Relaxed surfaces of Zr5Pt2In4 (Pnnm)

Miller indices refer to the conventional cell with roughly a = 17.4 Å, b = 7.6 Å, c = 7.0 Å. A slab's termination, or an adsorbate's site, needn't be the most stable one. Unless it was free, the lattice is the bulk crystal's, which may come from another functional.

A (110) slab (32 In, 16 Pt and 40 Zr atoms), relaxed in r2SCAN with the first 39 atoms held:
88
Lattice="7.004 0 0 0 18.985 0 0 0 29.471" pbc="T T F"
In 1.732 12.692 11.893
In 5.272 12.692 11.893
Pt 2.005 17.244 11.999
Pt 4.999 17.244 11.999
Zr 3.502 10.054 12.455
Zr 0 10.268 12.484
Pt 1.497 8.032 12.646
Pt 5.507 8.032 12.646
In 1.77 1.03 12.837
In 5.233 1.03 12.837
In 1.697 5.2 12.964
In 5.307 5.2 12.964
In 1.805 15.079 13.853
In 5.199 15.079 13.853
Zr 0 17.667 13.967
Zr 0 3.018 14.441
Zr 3.502 3.018 14.441
Zr 0 12.51 14.441
Zr 3.502 12.51 14.441
Zr 3.502 17.691 14.395
Zr 3.502 7.329 14.488
Zr 0 7.353 14.915
In 1.805 9.941 15.03
In 5.199 9.941 15.03
In 1.697 0.835 15.919
In 5.307 0.835 15.919
In 1.77 5.005 16.046
In 5.233 5.005 16.046
Pt 1.497 16.988 16.237
Pt 5.507 16.988 16.237
Zr 0 14.752 16.399
Zr 3.502 14.966 16.428
Pt 2.005 7.776 16.884
Pt 4.999 7.776 16.884
In 1.732 12.328 16.989
In 5.272 12.328 16.989
Zr 3.502 2.92 17.416
Zr 0 2.795 17.592
Zr 0 9.603 17.626
Zr 3.502 18.924 7.607
Zr 0 0.013 7.856
In 1.739 16.691 8.773
In 5.265 16.691 8.773
In 1.825 2.14 8.854
In 5.179 2.14 8.854
Pt 1.665 13.937 9.429
Pt 5.339 13.937 9.429
Zr 0 11.807 9.474
Zr 3.502 11.865 9.56
In 1.725 9.255 9.879
In 5.279 9.255 9.879
Pt 1.817 4.764 10.029
Pt 5.187 4.764 10.029
Zr 3.502 18.895 10.487
Zr 0 6.711 10.716
Zr 0 18.704 10.734
Zr 3.502 6.832 10.966
Zr 3.502 15.188 10.956
Zr 0 15.44 11.147
Zr 0 3.141 11.194
Zr 3.502 3.205 11.346
Zr 3.502 9.898 17.892
Zr 3.502 18.105 17.868
Zr 0 18.341 18.203
Zr 0 6.3 18.282
Zr 3.502 6.14 18.512
Pt 1.991 1.246 18.864
Pt 5.013 1.246 18.864
In 1.727 15.743 18.859
In 5.277 15.743 18.859
Zr 3.502 13.081 19.304
Zr 0 13.341 19.375
Pt 1.499 11.1 19.55
Pt 5.505 11.1 19.55
In 1.663 4.158 20.047
In 5.341 4.158 20.047
In 1.725 8.189 20.057
In 5.279 8.189 20.057
Zr 0 1.631 20.643
Zr 3.502 1.844 20.939
In 1.861 18.085 20.972
In 5.143 18.085 20.972
Zr 3.502 10.588 21.249
Zr 3.502 15.483 21.291
Zr 0 15.656 21.385
Zr 0 10.445 21.592
In 1.717 13.041 22.084
In 5.287 13.041 22.084

A (301) slab (48 In, 24 Pt and 60 Zr atoms), relaxed in r2SCAN:
132
Lattice="7.5689 0 0 0 27.2881 0 0 0 28.844" pbc="T T F"
In 5.393 18.156 7.47
In 2.225 14.124 7.926
Zr 7.513 16.094 8.038
In 0.553 19.13 8.466
In 3.292 5.476 8.599
Zr 5.624 7.566 8.624
Pt 4.225 9.87 8.593
Pt 7.147 23.523 8.622
Zr 5.735 21.24 8.669
In 7.126 10.342 8.901
Zr 4.808 12.505 8.909
Zr 2.823 17.11 8.85
Zr 0.886 3.545 8.987
Pt 3.423 19.735 9.034
In 4.209 23.979 8.959
Pt 0.387 6.121 9.09
Zr 6.462 26.101 9.142
Zr 2.065 8.327 9.31
Zr 1.725 21.942 9.344
In 6.065 1.826 9.542
In 5.191 15.428 9.692
In 2.168 11.376 9.949
In 1.617 25.05 9.93
Zr 7.455 13.416 10.016
Zr 3.882 27.022 10.179
In 3.382 2.821 10.531
Zr 5.937 4.934 10.583
Zr 5.436 18.511 10.622
Pt 4.145 7.155 10.796
Pt 7.225 20.725 10.818
Zr 1.105 0.594 10.943
Zr 2.663 14.218 10.934
In 0.522 16.464 10.885
Zr 4.778 9.946 11.142
Zr 6.584 23.518 11.175
In 7.097 7.875 11.298
In 4.252 21.447 11.323
Zr 1.808 5.573 11.44
Zr 1.997 19.209 11.433
Pt 0.363 3.139 11.548
Pt 3.412 16.789 11.595
In 5.257 12.89 11.943
In 6.098 26.471 12.076
Zr 0.046 10.808 12.217
Zr 3.721 24.382 12.221
In 2.269 8.706 12.393
In 1.516 22.316 12.425
Pt 4.155 4.744 12.688
Pt 7.199 18.425 12.748
Zr 5.541 2.271 12.886
Zr 5.774 15.969 12.979
In 0.467 13.758 13.092
In 3.305 0.047 13.17
Zr 4.872 7.271 13.416
Zr 2.789 11.723 13.351
Zr 6.48 20.923 13.441
Zr 1.002 25.347 13.403
Pt 0.388 0.843 13.53
In 7.097 5.021 13.545
Pt 3.408 14.484 13.522
Zr 2.232 2.923 13.626
In 4.264 18.687 13.559
Zr 1.622 16.61 13.772
In 5.309 10.17 14.245
In 6.034 23.857 14.256
Zr 0.005 8.088 14.412
Zr 3.789 21.736 14.432
In 2.249 5.966 14.588
In 1.524 19.653 14.599
Zr 5.406 13.213 15.072
Zr 6.016 26.9 15.218
Pt 4.172 1.692 15.314
In 0.48 11.136 15.285
Pt 7.192 15.339 15.322
In 3.312 24.802 15.299
Zr 4.786 4.476 15.44
Zr 2.695 8.9 15.403
Zr 1.088 22.552 15.428
Zr 6.573 18.1 15.493
In 7.089 2.488 15.674
In 4.252 16.066 15.752
Zr 1.99 13.854 15.865
Zr 1.756 0.264 15.958
Pt 3.415 11.399 16.096
Pt 0.37 25.08 16.156
In 5.301 7.508 16.419
In 6.054 21.117 16.451
Zr 7.506 5.441 16.623
Zr 3.83 19.015 16.627
In 2.314 3.352 16.768
In 1.472 16.934 16.901
Pt 7.196 13.034 17.249
Pt 4.147 26.684 17.296
Zr 5.782 10.614 17.411
Zr 5.593 24.25 17.404
In 0.468 8.377 17.521
In 3.313 21.948 17.546
Zr 2.8 6.306 17.669
Zr 0.994 19.877 17.702
Zr 4.89 1.941 17.901
Zr 6.447 15.606 17.91
Pt 3.44 9.098 18.026
In 4.306 13.359 17.959
Pt 0.361 22.668 18.048
Zr 1.652 11.312 18.222
Zr 2.153 24.889 18.261
In 7.167 27.002 18.313
Zr 0.098 2.801 18.665
Zr 3.671 16.407 18.828
In 5.401 4.773 18.914
In 5.953 18.447 18.895
In 1.406 14.396 19.152
In 2.28 0.709 19.302
Zr 5.51 7.881 19.5
Zr 5.85 21.496 19.534
Zr 2.678 3.722 19.702
Pt 7.207 10.088 19.81
Pt 4.172 23.703 19.754
In 0.424 5.844 19.885
Zr 1.024 17.318 19.935
In 3.342 19.481 19.943
Zr 4.67 26.278 19.857
Zr 6.608 12.713 19.994
Pt 3.363 6.3 20.222
Zr 1.95 8.583 20.175
Zr 1.84 22.257 20.22
In 7.077 24.348 20.245
Pt 0.44 19.953 20.251
In 4.338 10.694 20.378
Zr 3.729 13.729 20.806
In 6.009 15.699 20.918
In 1.608 11.667 21.374

A (101) slab (32 In, 16 Pt and 40 Zr atoms), relaxed in r2SCAN with the first 32 atoms held:
88
Lattice="7.5689 0 0 0 18.7669 0 0 0 27.7835" pbc="T T F"
In 0.485 3.037 11.977
Pt 3.432 3.894 11.99
Zr 6.585 8.028 12.039
In 3.3 12.421 11.977
Pt 0.353 13.278 11.99
Zr 4.768 17.412 12.039
Zr 0 0 12.585
Zr 3.784 9.383 12.585
Zr 2.801 1.355 13.13
Zr 0.984 10.739 13.13
Pt 7.216 5.489 13.18
In 4.269 6.346 13.192
Pt 4.137 14.873 13.18
In 7.084 15.73 13.192
In 1.52 7.625 13.786
In 2.264 17.009 13.786
Zr 5.406 3.513 13.998
Zr 5.948 12.897 13.998
Zr 2.023 4.425 14.365
Zr 1.761 13.809 14.365
In 5.305 0.437 14.669
In 6.049 9.82 14.669
In 0.485 1.77 15.126
In 3.3 11.154 15.126
Zr 6.473 6.893 15.357
Zr 4.88 16.276 15.357
Pt 3.432 2.397 15.71
Pt 0.353 11.781 15.71
Zr 3.784 8.076 15.833
Zr 0 17.46 15.833
Pt 7.216 4.372 15.957
Pt 4.137 13.756 15.957
Zr 5.637 5.956 7.751
Zr 5.716 15.339 7.751
Zr 1.886 6.915 8.132
Zr 1.898 16.298 8.132
In 5.245 2.963 8.221
In 0.555 4.172 8.248
In 6.108 12.346 8.221
In 3.229 13.556 8.248
Zr 4.892 0.107 8.946
Zr 6.462 9.491 8.946
Pt 3.497 5.079 9.114
Pt 0.288 14.462 9.114
Zr 0.005 1.357 9.479
Pt 7.229 6.98 9.486
Zr 3.779 10.74 9.479
Pt 4.125 16.364 9.486
Zr 2.654 2.588 9.763
Zr 1.131 11.972 9.763
In 4.254 7.682 9.981
In 7.1 17.066 9.981
In 1.526 9.001 10.459
In 2.259 18.384 10.459
Zr 5.817 4.921 10.828
Zr 5.536 14.304 10.828
Zr 1.669 5.864 11.178
Zr 2.115 15.248 11.178
In 5.268 1.748 11.391
In 6.086 11.132 11.391
Zr 1.07 9.272 16.317
Zr 2.715 18.655 16.317
In 4.283 4.974 16.508
In 7.071 14.357 16.508
In 1.509 6.296 16.912
In 2.275 15.679 16.912
Zr 5.785 2.259 17.367
Zr 5.568 11.642 17.367
Zr 1.629 3.187 17.721
Zr 2.156 12.57 17.721
In 5.949 8.579 18.112
In 5.405 17.962 18.112
Pt 3.415 1.234 18.491
Zr 6.566 5.458 18.453
Pt 0.37 10.617 18.491
Zr 4.787 14.841 18.453
In 0.489 0.476 18.743
In 3.295 9.859 18.743
Zr 3.71 6.744 18.913
Zr 0.074 16.127 18.913
Zr 1.029 8.061 19.308
Zr 2.755 17.444 19.308
Pt 7.211 3.134 19.493
Pt 4.142 12.517 19.493
In 4.198 3.751 19.552
In 7.155 13.134 19.552
In 1.518 5.173 20.215
In 2.267 14.557 20.215
